Relaxed crystal structures

GeV2O6 (P42/mnm), relaxed in r2SCAN:
{"group": "P4_2/mnm", "cell": {"a": 4.436, "c": 8.801}, "sites": [["Ge", "2a", 0, 0, 0], ["V", "4e", 0, 0, 0.3359], ["O", "4f", 0.2989, 0.2989, 0], ["O", "8j", 0.3022, 0.3022, 0.3366]]}

GaV2O6 (P21/c), relaxed in r2SCAN:
{"group": "P2_1/c", "cell": {"a": 4.551, "b": 4.555, "c": 9.737, "beta": 117.41}, "sites": [["Ga", "2a", 0, 0, 0], ["V", "4e", 0.3406, 0.0531, 0.3385], ["O", "4e", 0.0337, 0.2059, 0.8309], ["O", "4e", 0.3076, 0.6996, 0.0008], ["O", "4e", 0.368, 0.196, 0.1733]]}

IrV2O6 (P42/mnm), relaxed in r2SCAN:
{"group": "P4_2/mnm", "cell": {"a": 4.605, "c": 8.513}, "sites": [["Ir", "2a", 0, 0, 0], ["V", "4e", 0, 0, 0.3268], ["O", "4f", 0.3099, 0.3099, 0], ["O", "8j", 0.2933, 0.2933, 0.3236]]}

OsV2O6 (P-421m), relaxed in r2SCAN:
{"group": "P-42_1m", "cell": {"a": 4.61, "c": 8.541}, "sites": [["Os", "2c", 0, 0.5, 0.2403], ["V", "2c", 0, 0.5, 0.5897], ["V", "2c", 0, 0.5, 0.9343], ["O", "4e", 0.1985, 0.6985, 0.4159], ["O", "4e", 0.1981, 0.6981, 0.7585], ["O", "4e", 0.2158, 0.7158, 0.08]]}

OsV2O6 (P-421m), no spin, relaxed in r2SCAN:
{"group": "P-42_1m", "cell": {"a": 4.644, "c": 8.321}, "sites": [["Os", "2c", 0, 0.5, 0.239], ["V", "2c", 0, 0.5, 0.5936], ["V", "2c", 0, 0.5, 0.9418], ["O", "4e", 0.1955, 0.6955, 0.4195], ["O", "4e", 0.197, 0.697, 0.7497], ["O", "4e", 0.2224, 0.7224, 0.0804]]}

IrV2O6 (P321), relaxed in r2SCAN:
{"group": "P321", "cell": {"a": 8.262, "c": 4.468}, "sites": [["Ir", "1a", 0, 0, 0], ["Ir", "2d", "1/3", "2/3", 0.505], ["V", "3e", 0.6769, 0, 0], ["V", "3f", 0.3436, 0, 0.5], ["O", "6g", 0.1208, 0.8862, 0.7532], ["O", "6g", 0.0992, 0.5534, 0.7535], ["O", "6g", 0.2165, 0.7843, 0.2578]]}

ZnMo2O6 (P321), relaxed in r2SCAN:
{"group": "P321", "cell": {"a": 8.621, "c": 4.505}, "sites": [["Zn", "1a", 0, 0, 0], ["Zn", "2d", "1/3", "2/3", 0.4962], ["Mo", "3e", 0.6427, 0, 0], ["Mo", "3f", 0.3085, 0, 0.5], ["O", "6g", 0.1142, 0.8786, 0.7597], ["O", "6g", 0.0971, 0.5385, 0.7445], ["O", "6g", 0.2057, 0.7781, 0.2558]]}

PtV2O6 (P42/mnm), relaxed in r2SCAN:
{"group": "P4_2/mnm", "cell": {"a": 4.499, "c": 9.033}, "sites": [["Pt", "2a", 0, 0, 0], ["V", "4e", 0, 0, 0.3364], ["O", "4f", 0.3102, 0.3102, 0], ["O", "8j", 0.3003, 0.3003, 0.3284]]}

SnV2O6 (P321), relaxed in r2SCAN:
{"group": "P321", "cell": {"a": 8.555, "c": 4.429}, "sites": [["Sn", "1a", 0, 0, 0], ["Sn", "2d", "1/3", "2/3", 0.4945], ["V", "3e", 0.634, 0, 0], ["V", "3f", 0.2992, 0, 0.5], ["O", "6g", 0.1126, 0.878, 0.7602], ["O", "6g", 0.099, 0.5357, 0.7439], ["O", "6g", 0.2049, 0.7769, 0.2578]]}

IrV2O6 (Cmmm), relaxed in r2SCAN:
{"group": "Cmmm", "cell": {"a": 6.421, "b": 6.448, "c": 8.739}, "sites": [["Ir", "4k", 0, 0, 0.3248], ["V", "2a", 0, 0, 0], ["V", "2c", 0.5, 0, 0.5], ["V", "4l", 0, 0.5, 0.1619], ["O", "4g", 0.2987, 0, 0], ["O", "8o", 0.3078, 0, 0.3258], ["O", "4j", 0, 0.2004, 0.5], ["O", "8n", 0, 0.2065, 0.1544]]}

GaMo2O6 (P42/mnm), relaxed in r2SCAN:
{"group": "P4_2/mnm", "cell": {"a": 4.705, "c": 8.603}, "sites": [["Ga", "2a", 0, 0, 0], ["Mo", "4e", 0, 0, 0.3522], ["O", "4f", 0.278, 0.278, 0], ["O", "8j", 0.2908, 0.2908, 0.3309]]}

IrV2O6 (C2/m), relaxed in r2SCAN:
{"group": "C2/m", "cell": {"a": 8.768, "b": 6.343, "c": 7.085, "beta": 112.46}, "sites": [["Ir", "2a", 0, 0, 0], ["Ir", "2c", 0, 0, 0.5], ["V", "4i", 0.3264, 0, 0.3546], ["V", "4i", 0.343, 0, 0.8606], ["O", "4i", 0.1091, 0, 0.8034], ["O", "4i", 0.2369, 0, 0.5401], ["O", "4i", 0.432, 0, 0.1331], ["O", "8j", 0.1716, 0.2036, 0.1748], ["O", "4h", 0, 0.3098, 0.5]]}
